Relaxed structures: In0.75Ga0.25As/In0.375Al0.625As0.6875Sb0.3125 on In0.25Al0.75As(001)

Each layer is strained to the substrate's lattice, and an alloy is one quasirandom cell.

Bulk In0.375Al0.625As0.6875Sb0.3125, strained in its (001) plane (10 Al, 11 As, 6 In and 5 Sb atoms), relaxed in r2SCAN+rVV10:
32
Lattice="8.1614 0 0 0 8.1614 0 0 0 12.3159" pbc="T T T"
Al 4.086 4.092 0.529
Al 0.004 4.224 0.6
Al 4.167 8.129 0.634
In 8.08 8.037 0.72
Sb 2.057 4.215 2.178
Sb 6.112 4.192 2.176
As 5.994 8.014 2.279
Sb 2.153 8.054 2.3
In 6.157 1.969 3.776
In 1.97 2.09 3.889
Al 6.076 6.167 3.9
Al 2.08 6.091 4.007
As 8.137 6.132 5.293
As 4.106 6.016 5.4
As 8.113 2.026 5.479
Sb 4.102 2.132 5.58
In 8.141 4.124 7.01
In 0 8.114 7.024
Al 4.097 4.235 7.081
In 4.082 8.016 7.07
As 2.141 4.135 8.56
As 6.019 4.139 8.571
As 2.041 8.121 8.661
As 6.124 8.121 8.663
Al 2.174 2.053 9.941
Al 6.005 2.066 9.925
Al 2.068 6.113 10.046
Al 6.104 6.105 10.036
Sb 8.159 2.107 11.408
As 8.158 6.052 11.352
As 4.103 2.011 11.492
As 4.098 6.138 11.47

A superlattice of the two layers (15 Al, 39 As, 5 Ga, 28 In and 9 Sb atoms), relaxed in r2SCAN:
96
Lattice="8.1614 0 0 0 8.1614 0 0 0 37.0499" pbc="T T T"
In 8.13 4.149 0.712
In 0.002 8.103 0.745
Ga 4.103 4.227 0.813
In 4.064 8.047 0.806
As 2.119 4.163 2.232
As 6.034 4.157 2.272
As 6.122 8.128 2.346
As 2.026 8.11 2.372
In 2.105 2.089 3.827
In 6.055 2.075 3.839
In 2.081 6.095 3.989
In 6.081 6.123 3.957
As 0 2.065 5.335
As 4.079 2.054 5.549
As 8.143 6.119 5.484
As 4.105 6.127 5.646
Ga 4.096 0.042 6.983
In 8.133 0.061 6.983
In 8.13 4.039 6.99
Ga 4.1 4.057 6.981
As 2.142 0.011 8.42
As 2.137 4.074 8.399
As 6.006 0.107 8.517
As 6.014 3.984 8.498
In 2.09 2.055 10.003
Ga 6.05 2.061 9.999
In 2.109 6.109 9.992
In 6.064 6.111 9.999
As 8.056 2.045 11.395
As 0.01 6.118 11.502
As 4.169 2.12 11.56
As 4.083 6.025 11.672
In 8.14 0.032 13.043
In 4.105 0.027 13.099
In 0.001 4.046 13.06
Ga 4.097 4.036 13.073
As 2.029 0.033 14.632
As 2.154 4.016 14.553
As 6.025 4.046 14.55
As 6.138 0.015 14.678
In 2.101 6.094 16.135
In 6.099 2.07 16.237
In 6.077 6.072 16.158
In 2.087 2.036 16.265
As 0.009 6.019 17.663
As 8.159 2.089 17.812
As 4.091 6.126 17.832
As 4.111 1.996 17.926
Al 0.01 4.115 19.134
Al 4.088 4.092 19.196
Al 4.18 8.106 19.294
In 8.1 8.07 19.272
Sb 2.021 4.206 20.767
Sb 6.155 4.18 20.764
As 6.039 8.002 20.872
Sb 2.139 8.056 20.904
In 6.157 1.959 22.357
In 1.962 2.094 22.483
Al 6.11 6.155 22.479
Al 2.057 6.082 22.584
As 4.11 6.003 23.939
As 8.141 6.126 23.889
As 8.106 2.019 24.061
Sb 4.103 2.129 24.148
In 8.14 4.114 25.581
Al 4.1 4.236 25.632
In 4.084 8.001 25.609
In 0.004 8.113 25.598
As 2.147 4.132 27.105
As 6.014 4.14 27.121
As 2.053 8.118 27.205
As 6.116 8.121 27.207
Al 2.178 2.053 28.473
Al 6.001 2.065 28.458
Al 2.071 6.111 28.577
Al 6.099 6.109 28.57
Sb 8.161 2.107 29.925
As 8.157 6.059 29.866
As 4.103 2.012 30.014
As 4.095 6.139 29.992
Al 4.089 4.092 31.353
Al 0.001 4.23 31.417
In 8.087 8.038 31.55
Al 4.166 8.133 31.455
Sb 2.055 4.232 32.98
Sb 6.112 4.195 32.987
As 5.991 8.015 33.085
Sb 2.161 8.07 33.121
In 6.145 1.969 34.574
In 1.944 2.116 34.689
Al 6.063 6.171 34.699
Al 2.089 6.097 34.806
As 8.134 6.144 36.053
As 4.104 6.038 36.206
As 8.095 2.028 36.273
Sb 4.083 2.15 36.362
